Relaxed structures from a DFT study of an adlayer of CH3CH(CH2)CH3 on Al/Rh-terminated RhAl(110)

They can include metastable forms and reference structures, such as a clean host or a free molecule. Learned potentials proposed many of the starting structures, and made any amorphous part.

A slab (Al32C28H63Rh32), relaxed in rev-vdW-DF2 with the first 32 atoms held:
155
Lattice="10.3569 0 0 -3.4523 9.7646 0 0 0 25" pbc="T T F"
Rh 0.863 1.221 6
Al 3.452 1.221 6
Rh 6.042 1.221 6
Al 8.631 1.221 6
Al 0 3.662 6
Rh 2.589 3.662 6
Al 5.178 3.662 6
Rh 7.768 3.662 6
Rh -0.863 6.103 6
Al 1.726 6.103 6
Rh 4.315 6.103 6
Al 6.905 6.103 6
Al -1.726 8.544 6
Rh 0.863 8.544 6
Al 3.452 8.544 6
Rh 6.042 8.544 6
Al 0 0 8.114
Rh 2.589 0 8.114
Al 5.178 0 8.114
Rh 7.768 0 8.114
Rh -0.863 2.441 8.114
Al 1.726 2.441 8.114
Rh 4.315 2.441 8.114
Al 6.905 2.441 8.114
Al -1.726 4.882 8.114
Rh 0.863 4.882 8.114
Al 3.452 4.882 8.114
Rh 6.042 4.882 8.114
Rh -2.589 7.324 8.114
Al 0 7.324 8.114
Rh 2.589 7.324 8.114
Al 5.179 7.324 8.114
Rh 0.881 1.204 10.201
Rh 6.045 1.218 10.173
Al 0.01 3.646 10.219
Rh 2.589 3.65 10.227
Rh 7.748 3.656 10.165
Rh -0.836 6.124 10.175
Rh 4.319 6.107 10.214
Al 6.906 6.101 10.192
Al -1.711 8.523 10.235
Rh 0.857 8.538 10.176
Rh 6.018 8.573 10.164
Al 3.447 1.225 10.257
Al 8.594 1.234 10.256
Al 5.167 3.656 10.275
Al 1.738 6.103 10.271
Al 3.434 8.555 10.252
Rh 9.4 2.454 12.204
Al -1.695 4.88 12.227
Rh 0.845 4.875 12.235
Rh 6.087 4.882 12.228
Rh 7.742 7.221 12.233
Al 5.184 0 12.27
Rh 4.336 2.441 12.268
Rh 2.582 7.323 12.261
Al 5.161 7.441 12.286
Rh -0.875 9.703 12.304
Al 6.902 9.743 12.307
Rh 7.751 0.087 12.386
Al 1.648 2.358 12.519
Al 3.526 4.96 13.047
Al 6.808 2.551 13.219
Al -0.039 7.203 13.166
H 3.781 2.38 14.031
C 6.562 6.737 13.992
H 1.241 4.513 14.071
H 6.409 5.617 14.095
H 5.529 7.115 14.195
C 1.336 3.384 14.301
H 2.706 8.07 14.307
H 8.998 2.738 14.398
C -0.359 9.402 14.389
H -1.122 4.51 14.478
H 0.667 9.043 14.54
H -2.704 9.236 14.532
C 7.986 0.309 14.557
H 8.994 0.7 14.718
H 2.371 3.418 14.661
H -0.982 8.588 14.749
H 7.325 1.129 14.871
H 4.995 1.301 14.866
C 4.031 1.805 14.972
C -1.014 3.576 15.048
H 3.912 6.411 15.018
H 1.96 1.3 15.112
H 0.064 5.599 15.084
H 1.46 6.583 15.075
H -1.984 6.817 15.12
H 7.093 4.156 15.168
C 3.818 5.329 15.18
C 0.377 6.634 15.19
C 7.341 7.178 15.237
C 2.934 0.838 15.297
C 6.561 3.205 15.289
H 5.516 3.497 15.288
H 4.854 4.999 15.302
H 4.863 8.072 15.262
C 2.841 8.443 15.351
C -3.041 8.68 15.417
C 0.378 3.307 15.496
C 4.241 8.931 15.521
H 2.1 9.233 15.498
H 6.316 9.007 15.648
H 4.143 2.593 15.709
H -0.038 1.194 15.905
H 8.693 3.635 15.909
H 2.614 7.627 16.029
H 0.673 4.143 16.145
H -2.43 8.965 16.273
C 0.282 2.096 16.43
H 2.535 3.091 16.539
H 6.729 5.502 16.49
H 2.098 5.62 16.452
C 6.712 6.591 16.491
H 5.667 6.889 16.529
H -0.827 7.855 16.536
H 7.879 2.067 16.566
C 3.105 5.206 16.571
C -0.072 7.069 16.639
H 5.732 0.761 16.656
C 6.93 2.601 16.692
H -1.489 5.436 16.682
C 3.049 0.496 16.796
H 1.193 1.871 16.98
C 4.58 9.257 17.014
H 0.508 9.703 16.989
H 8.408 0.511 17.142
H -0.484 2.328 17.189
C 2.93 3.839 17.212
H -1.238 9.668 17.182
C 5.944 1.613 17.294
C -0.759 5.9 17.341
H 3.096 1.4 17.411
H 7.202 6.954 17.406
H 1.61 8.354 17.449
H 5.362 8.595 17.403
H 5.001 2.107 17.536
H 3.91 7.069 17.484
H 3.885 3.487 17.625
H -0.03 5.132 17.645
H 7.925 4.343 17.669
C 3.807 6.004 17.687
C 0.911 7.563 17.724
H 3.71 9.14 17.668
C 7.158 3.594 17.85
H 4.803 5.587 17.884
H 2.232 3.917 18.064
H 6.228 4.116 18.12
H 1.497 6.73 18.124
H 6.342 1.227 18.243
H -1.275 6.231 18.256
H 3.238 5.904 18.625
H 0.308 7.95 18.563
H 7.474 3.023 18.739

A slab (Al32C28H63Rh32), relaxed in rev-vdW-DF2 with the first 32 atoms held:
155
Lattice="10.3569 0 0 -3.4523 9.7646 0 0 0 25" pbc="T T F"
Rh 0.863 1.221 6
Al 3.452 1.221 6
Rh 6.042 1.221 6
Al 8.631 1.221 6
Al 0 3.662 6
Rh 2.589 3.662 6
Al 5.178 3.662 6
Rh 7.768 3.662 6
Rh -0.863 6.103 6
Al 1.726 6.103 6
Rh 4.315 6.103 6
Al 6.905 6.103 6
Al -1.726 8.544 6
Rh 0.863 8.544 6
Al 3.452 8.544 6
Rh 6.042 8.544 6
Al 0 0 8.114
Rh 2.589 0 8.114
Al 5.178 0 8.114
Rh 7.768 0 8.114
Rh -0.863 2.441 8.114
Al 1.726 2.441 8.114
Rh 4.315 2.441 8.114
Al 6.905 2.441 8.114
Al -1.726 4.882 8.114
Rh 0.863 4.882 8.114
Al 3.452 4.882 8.114
Rh 6.042 4.882 8.114
Rh -2.589 7.324 8.114
Al 0 7.324 8.114
Rh 2.589 7.324 8.114
Al 5.179 7.324 8.114
Rh 0.856 1.221 10.197
Rh 6.025 1.213 10.187
Al -0.01 3.667 10.228
Rh 2.592 3.67 10.161
Rh 7.749 3.657 10.169
Rh -0.83 6.11 10.161
Rh 4.307 6.108 10.178
Al 6.927 6.129 10.233
Rh 0.882 8.532 10.227
Rh 6.032 8.552 10.187
Al 3.447 1.214 10.267
Al 8.642 1.199 10.251
Al 5.173 3.651 10.256
Al 1.716 6.143 10.323
Al -1.721 8.549 10.281
Al 3.444 8.526 10.294
Rh 9.49 2.404 12.237
Al 3.465 4.878 12.25
Rh -2.527 7.325 12.25
Rh 2.576 0.006 12.287
Rh 7.806 0.017 12.336
Al 6.861 2.428 12.296
Al 1.709 2.485 12.279
Al -1.718 4.934 12.264
Rh 0.774 4.872 12.298
Rh 6.11 4.902 12.288
Al 5.202 7.317 12.321
Rh 4.28 2.471 12.37
Al 1.751 9.731 12.357
Rh 2.639 7.293 12.488
Al 6.861 9.578 13.125
Al 0.128 7.465 13.345
H 8.936 3.173 13.895
H 2.616 0.759 14.109
H 1.672 2.839 14.136
C 1.262 3.878 14.168
H 4.724 0.603 14.28
C 5.789 5.41 14.361
C 7.772 0.192 14.488
H 8.469 5.197 14.544
H 4.725 5.31 14.543
H 3.034 5.685 14.53
H 6.578 1.925 14.555
C 4.118 2.819 14.609
H 2.11 4.443 14.555
H 6.019 6.466 14.552
H -0.404 1.84 14.693
H 4.005 3.897 14.718
H 4.195 8.904 14.732
C -0.868 2.825 14.822
C 2.813 6.728 14.76
H 7.491 7.821 14.823
H 8.744 0.512 14.851
H 5.152 2.623 14.859
H 2.109 8.913 14.918
H 1.744 6.723 14.999
H 5.831 8.27 15.039
C 5.389 0.217 15.073
H 6.691 3.571 15.052
C 6.849 8.676 15.101
C 2.48 0.905 15.215
C 6.683 0.994 15.152
C 0.188 3.806 15.238
H -0.212 4.816 15.295
H -0.6 6.398 15.307
H 1.401 0.929 15.391
C 6.585 4.609 15.385
C -0.333 7.449 15.436
H -1.296 7.96 15.428
H 8.671 2.719 15.535
C 7.932 5.22 15.505
C 3.151 2.199 15.629
H 2.886 0.005 15.67
H 2.356 2.926 15.675
H 7.831 6.271 15.766
H 4.672 6.766 15.876
H 4.796 0.338 15.973
C 3.609 6.904 16.101
H 8.522 4.733 16.284
H 3.251 4.775 16.446
H 9.746 1.243 16.596
C 6.895 1.487 16.603
C 7.163 8.989 16.605
C 0.585 3.422 16.68
H 4.238 8.907 16.652
H -2.124 9.186 16.653
H 7.892 1.885 16.804
H 6.189 2.293 16.793
H 0.943 2.398 16.76
C 6.007 4.609 16.805
H 1.345 7.312 16.764
H 5.091 4.027 16.871
C 0.281 7.486 16.883
C 3.179 5.723 16.985
C 3.538 8.147 16.986
C 3.55 2.17 17.127
H 1.335 4.087 17.112
H 5.798 5.625 17.14
H 2.55 8.598 17.051
C 9.922 0.412 17.271
H -0.313 3.473 17.319
H -0.306 5.401 17.287
H 2.146 5.842 17.322
H 7.476 6.923 17.338
H 6.704 0.715 17.354
H 4.508 1.7 17.358
H 0.616 9.624 17.378
H 3.576 3.182 17.547
H 6.738 4.183 17.511
H 5.853 7.573 17.626
C 6.917 7.825 17.576
H 8.959 0.12 17.703
H 2.774 1.629 17.69
C -0.235 6.356 17.794
C 0.161 8.724 17.776
H 3.806 5.66 17.887
H 3.823 7.873 18.016
H -0.881 8.955 18.037
H 0.183 0.78 18.108
H -1.221 6.593 18.212
H 7.219 8.138 18.591
H 0.449 6.23 18.651
H 0.68 8.511 18.726

A slab (Al32C28H63Rh32), relaxed in rev-vdW-DF2 with the first 32 atoms held:
155
Lattice="10.3569 0 0 -3.4523 9.7646 0 0 0 25" pbc="T T F"
Rh 0.863 1.221 6
Al 3.452 1.221 6
Rh 6.042 1.221 6
Al 8.631 1.221 6
Al 0 3.662 6
Rh 2.589 3.662 6
Al 5.178 3.662 6
Rh 7.768 3.662 6
Rh -0.863 6.103 6
Al 1.726 6.103 6
Rh 4.315 6.103 6
Al 6.905 6.103 6
Al -1.726 8.544 6
Rh 0.863 8.544 6
Al 3.452 8.544 6
Rh 6.042 8.544 6
Al 0 0 8.114
Rh 2.589 0 8.114
Al 5.178 0 8.114
Rh 7.768 0 8.114
Rh -0.863 2.441 8.114
Al 1.726 2.441 8.114
Rh 4.315 2.441 8.114
Al 6.905 2.441 8.114
Al -1.726 4.882 8.114
Rh 0.863 4.882 8.114
Al 3.452 4.882 8.114
Rh 6.042 4.882 8.114
Rh -2.589 7.324 8.114
Al 0 7.324 8.114
Rh 2.589 7.324 8.114
Al 5.179 7.324 8.114
Rh 0.883 1.177 10.169
Rh 6.054 1.22 10.197
Rh 7.753 3.632 10.177
Al -0.002 3.668 10.209
Rh 2.577 3.665 10.174
Rh -0.843 6.122 10.188
Rh 4.309 6.118 10.196
Al 6.9 6.091 10.2
Rh 0.86 8.547 10.194
Rh 6.029 8.569 10.167
Al 3.471 1.211 10.255
Al 8.616 1.239 10.259
Al 5.162 3.66 10.264
Al 1.738 6.115 10.301
Al -1.69 8.524 10.288
Al 3.438 8.551 10.257
Al 1.734 2.372 12.237
Rh 6.021 4.885 12.228
Al 5.196 0.026 12.31
Rh -0.83 2.543 12.27
Rh 4.263 2.513 12.251
Rh 0.845 4.868 12.27
Al 8.607 4.868 12.254
Rh 7.715 7.211 12.252
Rh 2.581 7.335 12.3
Al 5.148 7.416 12.291
Al -3.418 9.747 12.311
Rh 2.64 0.01 12.403
Rh 7.796 0.105 12.351
Al 6.789 2.464 13.06
Al -0.084 7.261 13.212
Al 3.354 5.019 13.288
H 1.066 4.063 13.909
C 0.365 3.118 14.028
C 6.479 6.63 14.002
H 6.264 5.517 14.1
H 1.12 2.345 14.239
H 5.467 7.054 14.222
H 3.287 2.629 14.304
H -1.403 5.032 14.448
H 3.069 7.849 14.361
C 3.331 0.155 14.55
C 8.184 0.353 14.492
H 4.342 0.602 14.556
H 9.199 0.748 14.583
H 8.185 3.435 14.609
H 6.758 9.047 14.693
H 7.541 1.194 14.782
H -1.885 8.744 14.777
H 0.005 8.908 14.947
H 5.123 2.758 14.955
H 6.281 4.044 14.989
C 6.183 2.958 15.081
C 8.808 4.168 15.117
H 0.361 5.712 15.107
H -2.071 6.547 15.128
H 1.42 0.937 15.171
C 0.345 6.796 15.235
H 1.405 7.047 15.154
C 7.305 7.016 15.23
H 2.324 9.225 15.175
C 2.941 2.441 15.349
H 4.169 6.209 15.335
H 5.148 8.183 15.319
C -2.829 8.51 15.255
C 3.085 8.451 15.304
C -0.241 3.511 15.399
C 3.694 5.223 15.449
C 2.469 1.021 15.486
C 4.465 9.013 15.503
H 2.199 3.2 15.569
H 4.534 4.529 15.566
H 0.448 4.247 15.843
H 3.788 2.622 16.002
H 8.265 4.523 15.988
H 9.421 1.568 16.103
H 2.79 7.796 16.121
H 5.334 0.756 16.299
H -2.848 8.901 16.275
H 7.629 2.097 16.425
C -0.364 2.424 16.452
C 6.623 2.507 16.511
H 6.287 5.542 16.466
C 6.684 6.554 16.539
H -1.094 7.716 16.597
H 2.016 5.876 16.657
C -0.161 7.151 16.686
H 0.609 2.053 16.762
C 2.947 5.332 16.839
H 5.861 7.204 16.829
C 2.497 0.658 16.988
H 1.173 8.881 16.976
C 4.767 9.416 16.976
C 5.684 1.448 17.065
H 8.008 0.693 17.196
H -1.207 5.267 17.232
H 5.827 9.258 17.216
H -1.402 9.452 17.208
H -0.856 2.833 17.348
H 1.754 3.502 17.328
H 3.507 0.647 17.382
H 7.418 6.591 17.357
H 4.133 7.097 17.397
H 4.81 1.95 17.496
C 0.799 8.015 17.515
H 1.953 1.404 17.582
H 7.48 4.283 17.587
C -0.469 5.966 17.62
C 6.705 3.519 17.671
C 2.581 4.106 17.698
H 4.175 8.829 17.688
H 5.743 4.021 17.838
C 3.784 6.164 17.827
H 6.134 0.868 17.882
H 3.446 3.45 17.869
H 0.435 5.395 17.865
H 1.66 7.431 17.858
H 4.665 5.604 18.17
H 0.283 8.374 18.419
H 6.929 2.95 18.591
H -0.864 6.359 18.573
H 2.271 4.47 18.691
H 3.191 6.405 18.725

A slab (Al32C32H72Rh32), relaxed in rev-vdW-DF2 with the first 32 atoms held:
168
Lattice="10.3569 0 0 -3.4523 9.7646 0 0 0 25" pbc="T T F"
Rh 0.863 1.221 6
Al 3.452 1.221 6
Rh 6.042 1.221 6
Al 8.631 1.221 6
Al 0 3.662 6
Rh 2.589 3.662 6
Al 5.178 3.662 6
Rh 7.768 3.662 6
Rh -0.863 6.103 6
Al 1.726 6.103 6
Rh 4.315 6.103 6
Al 6.905 6.103 6
Al -1.726 8.544 6
Rh 0.863 8.544 6
Al 3.452 8.544 6
Rh 6.042 8.544 6
Al 0 0 8.114
Rh 2.589 0 8.114
Al 5.178 0 8.114
Rh 7.768 0 8.114
Rh -0.863 2.441 8.114
Al 1.726 2.441 8.114
Rh 4.315 2.441 8.114
Al 6.905 2.441 8.114
Al -1.726 4.882 8.114
Rh 0.863 4.882 8.114
Al 3.452 4.882 8.114
Rh 6.042 4.882 8.114
Rh -2.589 7.324 8.114
Al 0 7.324 8.114
Rh 2.589 7.324 8.114
Al 5.179 7.324 8.114
Rh 0.839 1.237 10.139
Rh 2.569 3.673 10.14
Rh 4.291 6.119 10.139
Rh 6.021 8.556 10.14
Al 3.489 1.199 10.207
Al 5.215 3.641 10.21
Rh 7.795 3.641 10.236
Al 6.941 6.081 10.207
Al -1.69 8.523 10.21
Rh 0.89 8.523 10.236
Rh 6.072 1.198 10.252
Al 8.588 1.237 10.286
Al -0.032 3.691 10.284
Rh -0.833 6.08 10.253
Al 1.684 6.119 10.286
Al 3.42 8.573 10.284
Rh 2.596 0.016 12.156
Al 10.326 0.021 12.207
Al 1.699 2.461 12.219
Rh 4.311 2.454 12.166
Al 3.422 4.903 12.207
Rh 6.048 4.898 12.156
Rh -2.594 7.337 12.166
Al 5.151 7.344 12.218
Rh -0.829 2.41 12.348
Rh 2.623 7.293 12.348
Rh 0.899 4.833 12.391
Rh 4.351 9.715 12.391
Al 8.618 4.791 12.944
Al 1.713 9.674 12.945
Al 6.942 2.386 12.957
Al 0.037 7.269 12.957
H 3.339 3.175 13.928
H 6.791 8.058 13.927
H 2.065 1.073 14.055
H 5.517 5.955 14.055
H 4.153 4.859 14.247
H -2.751 9.742 14.247
C -0.781 2.262 14.512
H 5.409 3.237 14.517
C 2.671 7.144 14.512
H -1.495 8.12 14.517
H 4.256 1.382 14.613
C 0.993 4.622 14.598
H 7.707 6.263 14.612
C 4.446 9.504 14.598
H 8.768 1.579 14.673
H 6.914 4.056 14.719
H 1.863 6.461 14.673
H 0.01 8.938 14.719
C 1.281 0.733 14.774
H 7.581 0.751 14.848
H 5.905 1.058 14.845
H 0.12 4.03 14.778
H 0.676 5.633 14.849
C 4.733 5.615 14.775
H -1.001 5.941 14.844
H 3.572 8.912 14.778
C 4.933 0.574 14.903
C 6.437 3.085 14.859
H 9.179 3.225 14.86
C 8.385 5.456 14.903
C -0.467 7.968 14.859
H 2.274 8.107 14.86
C 3.134 3.173 15.033
C 6.586 8.055 15.032
C 0.443 1.863 15.339
H 2.785 2.182 15.27
H 1.089 2.713 15.321
C 3.895 6.745 15.339
H 6.237 7.064 15.268
H 4.541 7.595 15.32
H 1.838 0.188 15.537
H 9.689 0.281 15.45
H 4.093 3.286 15.529
C 2.206 4.264 15.48
H 5.29 5.069 15.537
H 2.784 5.163 15.451
H -2.811 8.168 15.527
C 5.659 9.147 15.479
H 5.687 1.825 16.338
H 7.483 4.198 16.343
H -1.217 6.707 16.338
H 0.578 9.08 16.343
C 4.61 0.209 16.402
C 6.368 2.647 16.37
C 8.062 5.091 16.401
C -0.536 7.529 16.369
H 7.846 1.113 16.532
H 0.943 5.996 16.533
H 8.504 2.72 16.624
H 1.6 7.602 16.624
H -0.307 4.297 16.802
H 3.145 9.179 16.802
H 2.681 1.116 16.889
C 0.173 1.663 16.863
C 7.666 2.106 16.915
H 6.134 5.998 16.887
C 3.625 6.546 16.863
C 0.762 6.988 16.915
C 2.077 3.967 17.016
C 5.53 8.849 17.015
H 9.684 1.045 17.1
H 4.012 2.223 17.092
H 2.78 5.927 17.101
H 7.465 7.105 17.09
C 3.723 1.187 17.183
H 1.815 2.94 17.22
H 4.936 4.17 17.221
C 7.175 6.07 17.182
H 5.268 7.822 17.219
H -1.968 9.052 17.22
C -1.139 4.744 17.341
C 2.313 9.627 17.342
H 1.037 1.206 17.356
H -0.008 2.611 17.36
H 4.49 6.089 17.356
H 3.445 7.494 17.36
C 5.768 3.518 17.508
H 3.068 4.1 17.461
C -1.137 8.4 17.507
H 6.521 8.983 17.46
H 1.392 4.606 17.575
H 4.844 9.487 17.574
H 6.139 0.723 17.899
H -0.765 5.605 17.899
H 7.667 2.045 18.017
H 6.509 4.122 18.026
H 0.763 6.928 18.017
H -0.396 9.004 18.026
H 8.868 4.03 18.101
H 1.963 8.912 18.102
H 3.764 0.953 18.259
H 5.381 2.827 18.271
H 7.216 5.837 18.258
H -1.524 7.709 18.271

A slab (Al32C32H72Rh32), relaxed in rev-vdW-DF2 with the first 32 atoms held:
168
Lattice="10.3569 0 0 -3.4523 9.7646 0 0 0 25" pbc="T T F"
Rh 0.863 1.221 6
Al 3.452 1.221 6
Rh 6.042 1.221 6
Al 8.631 1.221 6
Al 0 3.662 6
Rh 2.589 3.662 6
Al 5.178 3.662 6
Rh 7.768 3.662 6
Rh -0.863 6.103 6
Al 1.726 6.103 6
Rh 4.315 6.103 6
Al 6.905 6.103 6
Al -1.726 8.544 6
Rh 0.863 8.544 6
Al 3.452 8.544 6
Rh 6.042 8.544 6
Al 0 0 8.114
Rh 2.589 0 8.114
Al 5.178 0 8.114
Rh 7.768 0 8.114
Rh -0.863 2.441 8.114
Al 1.726 2.441 8.114
Rh 4.315 2.441 8.114
Al 6.905 2.441 8.114
Al -1.726 4.882 8.114
Rh 0.863 4.882 8.114
Al 3.452 4.882 8.114
Rh 6.042 4.882 8.114
Rh -2.589 7.324 8.114
Al 0 7.324 8.114
Rh 2.589 7.324 8.114
Al 5.179 7.324 8.114
Rh 0.881 1.214 10.174
Rh 6.02 1.197 10.215
Al 8.667 1.206 10.201
Al 0.041 3.642 10.238
Rh 2.596 3.655 10.167
Al 5.146 3.693 10.242
Rh 7.764 3.672 10.226
Rh -0.885 6.08 10.215
Al 1.762 6.088 10.201
Rh 4.333 6.096 10.174
Al 3.493 8.524 10.238
Rh 6.048 8.537 10.167
Al -1.759 8.575 10.242
Rh 0.859 8.555 10.226
Al 3.435 1.256 10.265
Al 6.887 6.138 10.265
Rh -0.703 2.328 12.18
Al 6.863 2.439 12.194
Rh 1.071 4.793 12.188
Rh 2.749 7.211 12.18
Al -0.042 7.322 12.194
Rh 4.524 9.675 12.188
Rh 2.458 0.131 12.269
Rh 4.188 2.59 12.264
Rh 5.911 5.013 12.269
Rh 7.639 7.471 12.264
Al 8.648 4.785 12.443
Al 1.744 9.668 12.442
Al 1.686 2.51 13.239
Al 5.138 7.393 13.241
Al 0.014 0.134 13.357
Al 3.466 5.015 13.357
H 7.401 0.382 13.939
C 7.367 1.516 13.904
H 6.472 4.503 13.924
H 0.494 5.265 13.938
C 0.461 6.399 13.904
H -0.432 9.385 13.923
H 5.075 3.259 13.975
H 7.994 6.398 14.05
H -1.831 8.143 13.977
H 4.541 1.516 14.052
H 8.389 1.762 14.189
H 1.484 6.644 14.189
H 8.706 3.167 14.461
C 8.753 4.254 14.465
H 1.801 8.05 14.459
C 1.849 9.137 14.464
C 5.036 2.336 14.599
C -1.87 7.218 14.6
H -0.579 4.397 14.794
H 2.874 9.279 14.793
H 2.693 1.151 14.915
H 6.145 6.033 14.917
C 2.95 0.092 14.958
C 6.463 2.015 15.035
C 6.402 4.975 14.959
C -0.442 6.898 15.035
H 6.884 2.99 15.227
H 2.825 3.44 15.177
H 1.163 3.832 15.236
H -0.021 7.873 15.228
H 6.275 8.323 15.18
H 4.614 8.714 15.238
C 1.847 2.97 15.304
C 5.297 7.852 15.307
H 9.008 0.615 15.395
H -0.016 1.727 15.41
H 4.364 2.596 15.418
H 5.559 4.483 15.424
H 2.104 5.498 15.394
H 3.438 6.609 15.41
H -2.542 7.476 15.418
H -1.345 9.365 15.422
C 10.098 0.659 15.473
C 3.194 5.542 15.472
C 7.788 4.748 15.561
C 0.883 9.63 15.56
H 4.656 0.847 15.862
H 8.109 5.73 15.863
H 6.484 0.234 16.342
H -0.423 5.117 16.343
C 6.666 1.298 16.369
C -0.24 6.181 16.369
H 7.708 1.418 16.657
H 1.17 1.522 16.7
H 8.5 3.059 16.737
H 0.803 6.3 16.656
H 4.619 6.406 16.704
H 1.598 7.942 16.735
C 1.694 2.447 16.793
C 5.145 7.331 16.796
C 10.326 0.04 16.92
H 4.971 3.366 16.91
C 7.892 3.952 16.884
H 2.765 4.08 16.864
C 3.42 4.922 16.92
H -1.933 8.248 16.907
C 0.988 8.834 16.883
H 6.218 8.962 16.865
H 2.15 0.085 17.249
H 3.736 1.626 17.248
H 6.057 1.724 17.182
H -0.247 3.28 17.248
H 7.186 6.505 17.245
H -0.847 6.607 17.183
H 6.941 3.628 17.299
H 5.601 4.968 17.25
H 3.206 8.166 17.257
H 0.038 8.507 17.297
C 4.75 4.32 17.388
C -2.153 9.201 17.387
H 1.059 4.425 17.482
H 4.514 9.309 17.489
C 0.778 3.382 17.588
C 4.232 8.266 17.594
C 2.874 2.098 17.73
H 8.384 4.559 17.658
C 6.326 6.979 17.73
H 1.478 9.441 17.657
H 8.984 1.521 17.97
H 2.077 6.403 17.968
C 9.803 0.818 18.16
C 2.895 5.7 18.159
H 3.232 2.946 18.309
H 6.688 7.827 18.307
H 2.503 1.39 18.485
H 4.705 4.114 18.47
H 5.956 6.273 18.487
H -2.197 8.995 18.469
H 0.241 1.367 18.668
H 0.796 3.16 18.665
H 3.689 6.249 18.668
H 4.252 8.042 18.671
H 9.433 0.082 18.89
H 2.524 4.964 18.889

A slab (Al32C32H72Rh32), relaxed in rev-vdW-DF2 with the first 32 atoms held:
168
Lattice="10.3569 0 0 -3.4523 9.7646 0 0 0 25" pbc="T T F"
Rh 0.863 1.221 6
Al 3.452 1.221 6
Rh 6.042 1.221 6
Al 8.631 1.221 6
Al 0 3.662 6
Rh 2.589 3.662 6
Al 5.178 3.662 6
Rh 7.768 3.662 6
Rh -0.863 6.103 6
Al 1.726 6.103 6
Rh 4.315 6.103 6
Al 6.905 6.103 6
Al -1.726 8.544 6
Rh 0.863 8.544 6
Al 3.452 8.544 6
Rh 6.042 8.544 6
Al 0 0 8.114
Rh 2.589 0 8.114
Al 5.178 0 8.114
Rh 7.768 0 8.114
Rh -0.863 2.441 8.114
Al 1.726 2.441 8.114
Rh 4.315 2.441 8.114
Al 6.905 2.441 8.114
Al -1.726 4.882 8.114
Rh 0.863 4.882 8.114
Al 3.452 4.882 8.114
Rh 6.042 4.882 8.114
Rh -2.589 7.324 8.114
Al 0 7.324 8.114
Rh 2.589 7.324 8.114
Al 5.179 7.324 8.114
Rh 0.861 1.205 10.198
Al 3.449 1.222 10.209
Rh 6.025 1.224 10.196
Al 8.631 1.211 10.211
Rh 2.562 3.69 10.164
Rh 7.74 3.668 10.201
Rh -0.843 6.084 10.181
Rh 4.351 6.094 10.24
Rh 6.042 8.546 10.233
Rh 0.859 8.561 10.2
Al 3.446 8.552 10.236
Al -0.005 3.665 10.264
Al 5.179 3.68 10.264
Al 1.718 6.108 10.254
Al 6.899 6.098 10.276
Al -1.725 8.546 10.251
Rh 7.691 0.084 12.221
Rh 9.414 2.445 12.231
Rh 4.225 2.486 12.198
Rh -2.527 7.304 12.239
Rh 2.523 7.355 12.237
Rh 2.546 0.1 12.271
Al 1.667 2.496 12.31
Al -1.71 4.871 12.33
Al 3.404 4.888 12.333
Al 6.851 2.483 12.358
Rh 0.857 4.862 12.439
Al -0.015 7.331 12.351
Al 5.133 7.398 12.362
Al 0.004 0.01 12.497
Al 5.145 0.03 12.518
Rh 6.078 4.854 12.551
C 5.564 6.378 14.019
H 2.826 0.301 14.224
C 3.947 0.501 14.231
H 2.931 7.495 14.223
C 9.497 0.813 14.265
H 9.322 1.924 14.281
H 6.471 2.603 14.4
H 8.501 0.398 14.529
H 3.991 1.564 14.527
C 6.447 3.723 14.474
H 6.504 6.637 14.498
C 0.568 4.742 14.629
H 2.949 3.274 14.747
H 3.846 5.347 14.731
H -0.075 3.865 14.78
H -0.046 5.63 14.809
H 5.46 3.872 14.932
H -2.084 6.013 14.858
H 8.497 3.552 14.994
H -2.751 8.255 14.963
H 1.417 8.46 15.002
H 1.112 0.881 15.148
C 4.469 6.195 15.074
C 3.569 7.421 15.146
H 4.152 8.349 15.203
H 6.449 0.649 15.314
C 0.107 0.53 15.446
C 1.058 9.419 15.4
C 7.606 4.011 15.458
H 2.298 5.579 15.52
C 2.486 3.458 15.732
C 1.647 4.728 15.708
C 8.006 5.45 15.77
C 7.091 8.811 15.763
H 6.078 8.399 15.863
C 5.661 0.411 16.047
H 1.867 2.581 15.976
H 2.884 7.386 16.008
H -0.758 8.41 16.038
H 7.232 6.009 16.302
H -1.463 5.434 16.415
H 5.285 1.361 16.46
H -0.435 2.35 16.537
H 3.296 3.51 16.479
C 4.855 5.89 16.531
C 0.008 9.077 16.455
H 7.371 2.177 16.642
H 5.452 4.985 16.647
C -0.303 1.275 16.715
H -2.737 8.633 16.71
H 2.965 0.221 16.841
C 7.377 3.262 16.787
H 2.664 9.606 16.871
H 5.407 6.729 16.985
H 9.106 0.874 17.11
C 1.033 4.986 17.096
H 3.934 5.758 17.12
H 0.557 5.977 17.14
H 6.42 3.535 17.258
H 0.478 8.559 17.309
H 0.272 4.231 17.354
H 0.462 1.149 17.5
H 8.175 3.501 17.507
H 1.809 4.955 17.879
H -1.587 6.846 18.34
H 3.616 7.975 18.541
H 3.073 2.572 18.635
H 6.347 7.493 18.979
H 7.118 5.065 19.295
H 1.631 0.676 19.396
H 4.038 1.3 19.423
H 0.66 2.996 19.365
C -1.282 7.052 19.379
H -0.934 8.096 19.424
C 3.03 8.267 19.416
H 3.818 5.749 19.454
H 2.692 9.305 19.466
C 3.256 2.059 19.592
H -0.424 6.399 19.608
C 6.723 7.718 19.992
H 7.009 8.781 20.009
C 1.974 1.423 20.136
C 0.862 2.461 20.305
H 3.656 2.802 20.302
H 2.347 5.276 20.349
C 7.479 5.338 20.3
C 3.211 5.963 20.344
C 7.905 6.808 20.334
C 2.752 7.392 20.391
H 8.319 4.667 20.545
H -0.077 1.989 20.635
H 5.884 7.583 20.691
H 6.664 5.139 21.013
H 1.144 3.209 21.066
H 3.81 5.715 21.238
H -0.459 9.667 21.33
H -2.117 7.049 21.36
C 2.239 0.694 21.454
C 1.96 7.776 21.608
H 1.689 8.84 21.601
H 1.034 7.18 21.678
H 1.323 0.228 21.848
H 2.611 1.399 22.216
H 2.534 7.57 22.527
